Relaxed structures from a DFT study of a Si dangling bond (backed by two Si and one O) near the interface of SiO2 on Si(001)

They can include metastable forms and reference structures, such as a clean host or a free molecule. Learned potentials proposed many of the starting structures, and made any amorphous part.

A periodic cell (H11O172Si332, charge -1), relaxed in HSE06:
515
Lattice="12.1738 12.1738 0 -12.1738 12.1738 0 -0.3008 0.1299 29.8115" pbc="T T T"
O 0.97 8.332 0.034
O 0.97 20.505 0.033
O 5.982 6.083 0.131
Si -2.802 11.264 0.134
Si 9.372 11.265 0.132
O 5.983 18.257 0.133
O -8.349 13.552 0.251
O 3.825 13.551 0.252
Si 2.465 8.956 0.421
Si 2.465 21.13 0.42
O -1.738 10.118 0.516
O -1.738 22.293 0.515
Si 4.492 5.561 0.649
Si -9.901 13.099 0.569
Si 2.272 13.099 0.57
Si 4.493 17.735 0.65
Si -4.705 6.627 0.7
Si -0.445 7.688 0.658
Si -5.043 10.573 0.657
Si 7.131 10.573 0.657
Si -6.87 14.091 0.722
Si 5.303 14.09 0.724
Si -4.705 18.8 0.697
Si -0.446 19.861 0.657
Si -0.261 3.914 0.769
Si -0.261 16.088 0.77
Si -2.607 3.298 0.93
Si -2.607 15.472 0.93
O -2.305 12.507 1.02
O 9.868 12.508 1.019
Si -9.843 10.983 1.705
Si 2.331 10.983 1.706
Si 3.524 7.345 1.838
Si 3.524 19.519 1.837
Si -1.257 9.441 1.95
Si -1.258 21.615 1.949
Si 1.123 2.436 1.974
Si -0.068 5.879 2.008
Si -4.962 8.597 1.958
Si 7.212 8.596 1.957
Si -6.051 12.253 1.952
Si 6.123 12.253 1.953
Si 1.124 14.61 1.975
Si -0.068 18.053 2.008
Si -3.754 4.979 2.065
Si -7.346 15.915 2.079
Si 4.828 15.915 2.08
Si -3.754 17.153 2.064
Si -2.51 13.577 2.242
Si 9.664 13.577 2.242
Si 0.526 10.418 3.189
Si -7.993 11.561 3.166
Si 4.181 11.561 3.167
Si 0.526 22.591 3.188
Si 2.928 3.145 3.331
Si 1.773 6.646 3.276
Si -6.845 8.014 3.256
Si 5.33 8.013 3.256
Si 2.928 15.319 3.332
Si 1.773 18.82 3.276
Si -1.919 5.562 3.41
Si -3.126 9.097 3.353
Si 9.047 9.097 3.353
Si -5.528 16.463 3.426
Si 6.646 16.463 3.427
Si -1.92 17.737 3.41
Si -0.585 1.781 3.466
Si -4.363 12.865 3.458
Si 7.811 12.865 3.459
Si -0.585 13.956 3.466
Si 1.133 8.55 4.561
Si -7.418 9.806 4.646
Si 4.757 9.805 4.647
Si -8.623 13.398 4.575
Si 3.552 13.398 4.576
Si 1.133 20.724 4.562
Si -1.293 3.68 4.706
Si 2.37 4.921 4.736
Si -6.178 6.183 4.655
Si 5.996 6.183 4.656
Si -3.727 10.964 4.689
Si 8.447 10.963 4.69
Si -0.044 12.111 4.741
Si -1.292 15.855 4.705
Si 2.37 17.095 4.736
Si -0.044 24.284 4.741
Si -2.516 7.348 4.78
Si -4.966 14.661 4.803
Si 7.208 14.661 4.804
Si -2.516 19.523 4.781
Si -0.644 7.974 6.034
Si 2.936 9.158 5.989
Si -5.576 10.37 6.026
Si 6.598 10.37 6.026
Si -10.389 12.786 6.029
Si 1.785 12.787 6.03
Si -6.84 14.011 6.031
Si 5.335 14.011 6.033
Si -0.645 20.15 6.035
Si 2.935 21.333 5.989
Si -3.105 3.076 6.09
Si 0.525 4.307 6.057
Si 4.206 5.532 6.051
Si -4.37 6.738 6.071
Si -1.909 11.559 6.062
Si 10.265 11.558 6.063
Si -3.105 15.251 6.089
Si 0.525 16.483 6.056
Si 4.206 17.706 6.051
Si -4.371 18.914 6.072
Si 1.144 2.457 7.376
Si -3.743 4.905 7.422
Si -0.071 6.136 7.399
Si 3.57 7.355 7.39
Si -4.967 8.56 7.419
Si 7.207 8.562 7.421
Si -1.292 9.758 7.429
Si -9.815 10.969 7.391
Si 2.361 10.969 7.39
Si -6.188 12.198 7.388
Si 5.989 12.198 7.388
Si -2.503 13.407 7.405
Si 9.671 13.406 7.408
Si 1.145 14.632 7.375
Si -7.397 15.851 7.389
Si 4.778 15.853 7.39
Si -3.742 17.08 7.421
Si -0.07 18.311 7.399
Si 3.57 19.529 7.389
Si -1.292 21.932 7.432
Si -4.35 12.816 8.738
Si 7.825 12.813 8.742
Si -0.678 14.036 8.747
Si -9.217 15.252 8.745
Si 2.958 15.254 8.745
Si -0.678 1.859 8.75
Si -1.901 5.522 8.754
Si 1.754 6.725 8.754
Si -6.783 7.939 8.774
Si 5.391 7.94 8.776
Si -3.129 9.145 8.777
Si 0.533 10.397 8.764
Si -8.001 11.577 8.755
Si 4.175 11.575 8.755
Si -5.573 16.447 8.76
Si 6.602 16.446 8.764
Si -1.902 17.7 8.754
Si 1.754 18.903 8.754
Si -3.13 21.321 8.782
Si 0.531 22.573 8.768
Si -1.278 3.693 10.11
Si 2.368 4.896 10.115
Si -2.538 7.304 10.136
Si 1.123 8.549 10.093
Si -7.391 9.766 10.117
Si 4.789 9.769 10.121
Si -3.739 10.999 10.1
Si 8.438 11.001 10.108
Si -12.252 12.23 10.125
Si -0.074 12.232 10.117
Si -8.617 13.42 10.097
Si 3.565 13.423 10.094
Si -4.941 14.636 10.115
Si 7.235 14.634 10.118
Si -1.276 15.87 10.108
Si 2.371 17.075 10.114
Si -6.185 18.266 10.133
Si 5.986 18.266 10.135
Si -2.536 19.48 10.14
Si 1.121 20.724 10.096
Si 2.948 9.138 11.438
Si -6.784 14.022 11.443
Si 5.395 14.016 11.449
Si 2.944 21.318 11.441
Si -3.109 3.097 11.469
Si 0.566 4.267 11.476
Si 4.168 5.494 11.514
Si -4.358 6.674 11.507
Si -0.696 7.924 11.456
Si -5.565 10.399 11.457
Si 6.612 10.398 11.466
Si -1.916 11.63 11.452
Si 10.258 11.629 11.466
Si -10.431 12.836 11.488
Si 1.746 12.838 11.479
Si -3.112 15.282 11.465
Si 0.566 16.454 11.473
Si 4.167 17.67 11.521
Si -4.361 18.855 11.508
Si -0.699 20.11 11.46
Si -0.038 6.097 12.803
Si 3.532 7.346 12.844
Si -4.989 8.548 12.776
Si 7.199 8.553 12.787
Si -1.342 9.768 12.758
Si -9.858 10.957 12.769
Si 2.334 10.963 12.759
Si -6.182 12.225 12.821
Si 6.009 12.226 12.833
Si -2.496 13.474 12.816
Si 9.68 13.473 12.833
Si -7.373 15.813 12.844
Si 4.807 15.811 12.845
Si -0.038 18.281 12.804
Si 3.523 19.524 12.848
Si -1.343 21.943 12.776
Si 1.171 2.475 12.903
Si -3.729 4.859 12.915
Si 1.187 14.66 12.887
Si -3.728 17.042 12.917
Si -6.805 7.982 14.15
Si 5.374 7.984 14.146
Si -3.187 9.2 14.104
Si 8.981 9.233 14.126
Si 0.502 10.323 14.076
Si -8.042 11.557 14.113
Si 4.144 11.553 14.116
Si 0.485 22.526 14.103
Si -0.674 1.863 14.234
Si -1.818 5.499 14.182
Si 1.736 6.693 14.235
Si -4.35 12.925 14.151
Si 7.839 12.899 14.174
Si -0.679 14.078 14.202
Si -1.822 17.699 14.185
Si 1.726 18.881 14.247
Si -9.128 15.182 14.279
Si 3.051 15.185 14.283
Si -5.601 16.399 14.271
Si 6.578 16.391 14.277
Si -2.453 7.402 15.411
Si -3.808 11.068 15.421
Si -0.098 12.152 15.403
Si -2.454 19.602 15.422
Si -6.198 6.165 15.469
Si 1.062 8.544 15.542
Si -7.411 9.786 15.525
Si 4.795 9.792 15.528
Si 8.497 11.108 15.479
Si -6.198 18.344 15.472
Si -0.224 24.278 15.48
Si -1.255 3.694 15.628
Si 2.498 4.891 15.59
Si -8.613 13.263 15.613
Si 3.599 13.27 15.616
Si -1.253 15.889 15.623
Si 2.498 17.071 15.586
Si 1.028 20.729 15.55
Si -5.038 14.564 15.739
Si 7.152 14.558 15.741
Si -4.231 6.595 16.627
Si -4.226 18.773 16.627
Si -5.745 10.928 16.749
Si 6.502 10.925 16.717
Si -1.891 11.431 16.7
Si -9.355 9.354 16.796
Si 2.852 9.353 16.793
Si -10.453 12.26 16.772
Si 1.782 12.269 16.787
Si -3.289 3.552 16.88
Si 0.677 4.311 16.915
Si -0.918 8.457 16.859
Si -3.293 15.731 16.867
Si 0.684 16.489 16.916
Si -0.948 20.683 16.893
Si 4.307 5.574 16.995
Si -6.66 13.213 16.977
Si 5.548 13.197 16.982
Si 4.305 17.749 16.993
O -3.879 5.071 17.097
Si 10.229 11.595 17.059
O -3.882 17.242 17.096
O -1.434 9.951 17.226
O -9.852 10.822 17.292
O 2.329 10.815 17.295
O -1.458 22.153 17.267
O 0.394 5.761 17.6
O 0.404 17.932 17.607
H -7.379 16.522 17.694
H 4.792 16.523 17.692
O -4.328 7.632 17.883
H -2.135 12.31 17.874
O -4.332 19.788 17.898
O 3.088 8.421 18.134
O 6.872 10.146 18.132
O -5.301 10.158 18.145
O 3.082 20.599 18.138
O 1.059 3.337 18.167
O -10.88 12.926 18.197
O 1.269 12.921 18.188
O 1.056 15.5 18.161
O -2.975 3.13 18.43
O -0.826 7.838 18.367
O -2.965 15.284 18.411
O -0.834 20.008 18.379
Si 4.156 7.298 18.636
Si 4.149 19.476 18.631
Si -0.47 6.344 18.828
Si -5.146 8.681 18.787
Si 7.031 8.681 18.787
Si -0.475 18.515 18.825
O -6.629 8.068 18.949
Si 1.59 2.083 19.03
O -1.811 5.477 18.992
O 5.546 8.065 18.959
Si 1.59 14.251 19.027
O -1.81 17.633 18.975
Si -7.575 13.505 19.195
Si 4.609 13.495 19.189
O 3.199 14.343 19.227
O -8.973 14.364 19.244
Si -2.512 4.157 19.593
Si -2.514 16.319 19.579
O -7.862 12.018 19.816
O 4.316 12.01 19.816
O 3.724 6.716 20.116
O 3.726 18.892 20.114
O 0.403 6.341 20.167
O -4.339 8.832 20.177
O 7.833 8.835 20.18
O -6.539 14.277 20.177
O 5.625 14.279 20.182
O 0.39 18.496 20.17
O 0.784 1.982 20.433
O 0.78 14.146 20.427
O -3.769 16.81 20.442
O -1.418 3.412 20.48
O -3.761 4.655 20.462
O -1.425 15.569 20.47
H -10.051 11.002 20.614
H 2.126 11.002 20.616
O -6.094 17.907 20.801
O 6.082 17.916 20.805
H 2.4 20.118 21.047
H 2.405 7.959 21.061
O -3.457 11.143 21.134
O 8.714 11.148 21.145
Si -8.72 11.394 21.066
Si 3.459 11.391 21.068
O -1.584 13.038 21.14
O -4.173 13.635 21.1
O 7.999 13.643 21.099
Si -0.637 2.198 21.166
O 10.592 13.049 21.154
Si -0.64 14.364 21.164
Si 4.705 6.358 21.376
Si 4.703 18.535 21.376
Si -4.908 4.925 21.534
Si -4.056 9.692 21.514
Si 8.118 9.696 21.515
Si -5.628 14.192 21.506
Si 6.545 14.196 21.506
Si -4.906 17.092 21.524
Si 0.538 6.96 21.644
Si 0.533 19.125 21.642
O 1.711 8.061 21.717
O -7.965 10.114 21.703
O 4.207 10.108 21.706
Si -3.06 12.607 21.659
Si 9.114 12.615 21.657
O 1.712 20.221 21.709
O -0.846 7.664 22.059
O -5.461 15.685 22.1
O 6.706 15.69 22.099
O -0.847 19.836 22.059
O -7.14 7.701 22.202
O 5.039 7.697 22.203
O -8.833 12.53 22.218
O 3.344 12.529 22.219
O 4.007 5.234 22.298
O -5.453 9.798 22.304
O 6.721 9.798 22.309
O 4.005 17.409 22.297
O -2.984 9.018 22.493
O -2.986 21.192 22.496
O 0.798 5.702 22.626
Si -6.942 9.256 22.592
Si 5.235 9.252 22.593
O -6.321 13.253 22.64
O 5.854 13.258 22.643
O 0.79 17.87 22.629
O -0.393 2.664 22.699
O -0.4 14.827 22.695
O -4.414 5.813 22.796
O -4.405 17.983 22.78
O -2.205 4.574 23.207
Si -1.792 8.236 23.215
Si -7.843 13.315 23.215
Si 4.332 13.316 23.215
O -8.278 14.862 23.179
O 3.892 14.863 23.179
O -2.202 16.744 23.203
Si -1.793 20.409 23.215
O -3.129 12.694 23.276
O 9.038 12.706 23.276
Si 3.88 4.24 23.566
Si 3.879 16.415 23.565
Si -1.163 3.514 23.835
Si -1.164 15.683 23.834
Si -3.22 5.642 23.87
Si -3.219 17.814 23.864
O -2.446 7.037 24.092
O -2.445 19.207 24.09
Si 1.085 5.32 24.157
O -0.914 9.153 24.227
O -7.174 9.421 24.195
O 4.998 9.418 24.196
Si 1.082 17.49 24.159
O -0.913 21.323 24.228
O 2.465 4.519 24.273
O 2.465 16.695 24.274
O -0.865 12.417 24.482
O 11.305 12.418 24.481
Si -2.316 13.108 24.597
Si 9.856 13.114 24.596
O -2.058 2.526 24.743
O -0.079 4.333 24.71
O -7.933 12.637 24.691
O 4.241 12.639 24.692
O -2.062 14.695 24.739
O -0.077 16.494 24.709
O -7.128 16.702 24.657
O 5.045 16.704 24.656
O 1.152 6.673 25.021
O -10.476 11.999 24.978
O 1.7 11.997 24.98
O 1.143 18.84 25.025
O 4.803 7.057 25.162
O 4.804 19.233 25.16
O -3.759 5.111 25.289
O -3.764 17.282 25.28
Si -6.739 8.512 25.465
Si 5.435 8.51 25.466
O -5.116 8.506 25.634
O 7.057 8.504 25.635
Si -11.95 12.155 25.624
Si 0.227 12.153 25.626
Si -0.997 9.37 25.837
Si -9.087 12.282 25.77
Si 3.089 12.282 25.772
Si -0.997 21.544 25.837
Si 4.949 5.611 25.855
O -3.098 12.629 25.905
O 9.075 12.635 25.906
Si 4.949 17.787 25.854
O -2.583 9.414 26.123
O -2.583 21.587 26.123
O -0.244 10.741 26.301
O -0.244 22.915 26.299
Si 1.129 7.373 26.471
O 2.262 8.525 26.512
Si 1.127 19.545 26.473
O 2.263 20.695 26.51
O 0.323 1.302 26.598
O -0.3 8.128 26.625
Si -4.099 9.271 26.643
Si 8.075 9.271 26.643
O 0.323 13.475 26.598
O -0.301 20.303 26.629
O -8.87 11.008 26.735
O 3.308 11.01 26.738
O -9.26 13.567 26.748
O 2.914 13.568 26.748
O -5.887 17.901 26.738
O 6.286 17.904 26.738
Si -4.415 5.075 26.756
O 3.691 5.216 26.766
O -4.7 10.763 26.831
O 7.474 10.764 26.829
Si -4.414 17.249 26.751
O 3.689 17.393 26.765
O -7.362 8.989 26.885
O 4.812 8.988 26.887
Si -3.876 12.105 27.197
Si 8.298 12.106 27.196
O -4.701 15.733 27.211
O 7.468 15.734 27.213
Si -8.858 9.485 27.263
Si 3.318 9.486 27.265
Si -10.609 14.096 27.479
Si 1.566 14.097 27.48
O 1.757 3.544 27.636
O 1.403 6.2 27.573
O 1.757 15.718 27.636
O 1.402 18.374 27.577
Si 2.49 5 27.813
O -3.452 5.889 27.776
O -4.876 13.221 27.773
O 7.296 13.221 27.775
Si 2.491 17.174 27.813
O -3.449 18.065 27.768
O -4.008 8.48 28.046
O -4.008 20.655 28.047
O -2.84 11.731 28.379
O 9.333 11.732 28.378
Si -4.875 14.697 28.428
Si 7.297 14.696 28.429
Si -3.437 7.161 28.811
Si -3.437 19.334 28.808
O -9.167 9.391 28.851
O 3.008 9.392 28.853
O -10.886 13.388 28.91
O 1.288 13.389 28.91
H -0.167 4.277 29.17
H -6.131 10.487 29.228
H 6.042 10.488 29.228
H -0.167 16.45 29.17
O 3.173 5.174 29.273
O -1.911 7.432 29.349
O -6.269 14.769 29.263
O 5.904 14.768 29.265
O 3.176 17.346 29.273
O -1.912 19.604 29.348
O -3.611 14.996 29.379
O 8.562 14.996 29.379
